Relaxed structures: monolayer PbI2 on Ti(0001)

The learned potential PET-MAD placed the sheet on the contact. DFT then relaxed the sheet and the contact's outer planes.

The sheet on a slab of the contact (I6Pb3Ti28), relaxed in r2SCAN+rVV10:
37
Lattice="0 7.8908 0 -6.8336 -3.9454 0 0 0 27.7796" pbc="T T F"
Ti -6.508 -2.255 7.064
Ti -1.627 -0.564 7.064
Ti -4.556 0 7.064
Ti -2.603 2.254 7.064
Ti -5.532 2.818 7.064
Ti -0.651 4.509 7.064
Ti -3.58 5.073 7.064
Ti -4.881 -1.691 9.183
Ti 0 0 9.183
Ti -2.929 0.564 9.183
Ti -5.857 1.127 9.183
Ti -0.976 2.818 9.183
Ti -3.905 3.382 9.183
Ti -1.953 5.636 9.183
Ti -6.508 -2.255 11.567
Ti -1.627 -0.564 11.567
Ti -4.556 0 11.567
Ti -2.603 2.254 11.567
Ti -5.532 2.818 11.567
Ti -0.651 4.509 11.567
Ti -3.58 5.073 11.567
Ti -4.862 -1.637 13.719
Ti -2.984 0.552 13.734
Ti -5.831 1.094 13.706
Ti -3.822 3.303 13.71
Ti -2.07 5.595 13.731
Ti -0.957 2.93 13.75
Ti -0.003 7.886 13.923
I -1.46 1.536 16.04
I -4.7 4.433 16.006
I -0.607 5.815 15.988
Pb -4.598 0.012 16.078
Pb -4.017 2.043 18.638
Pb -6.021 -1.428 18.697
I -1.685 3.95 19.685
I -6.407 3.483 19.839
I -4.043 -0.218 20.664

The sheet on a slab of the contact (I6Pb3Ti35), relaxed in r2SCAN+rVV10:
44
Lattice="0 7.8908 0 -6.8336 -3.9454 0 0 0 30.0907" pbc="T T F"
Ti -4.881 -1.691 7.086
Ti 0 0 7.086
Ti -2.929 0.564 7.086
Ti -5.857 1.127 7.086
Ti -0.976 2.818 7.086
Ti -3.905 3.382 7.086
Ti -1.953 5.636 7.086
Ti -6.508 -2.255 9.207
Ti -1.627 -0.564 9.207
Ti -4.556 0 9.207
Ti -2.603 2.254 9.207
Ti -5.532 2.818 9.207
Ti -0.651 4.509 9.207
Ti -3.58 5.073 9.207
Ti -4.881 -1.691 11.554
Ti 0 0 11.554
Ti -2.929 0.564 11.554
Ti -5.857 1.127 11.554
Ti -0.976 2.818 11.554
Ti -3.905 3.382 11.554
Ti -1.953 5.636 11.554
Ti -6.508 -2.255 13.831
Ti -1.627 -0.564 13.831
Ti -4.556 0 13.831
Ti -2.603 2.254 13.831
Ti -5.532 2.818 13.831
Ti -0.651 4.509 13.831
Ti -3.58 5.073 13.831
Ti -4.865 -1.637 16.004
Ti -2.984 0.553 16.019
Ti -5.832 1.096 15.99
Ti -0.949 2.927 16.038
Ti -3.831 3.3 15.996
Ti -2.071 5.603 16.018
Ti -0.003 7.885 16.214
I -1.462 1.539 18.323
I -4.694 4.433 18.289
I -0.612 5.813 18.272
Pb -4.602 0.013 18.357
Pb -4.017 2.037 20.917
Pb -6.022 -1.43 20.974
I -1.684 3.95 21.961
I -6.41 3.477 22.111
I -4.051 -0.22 22.946
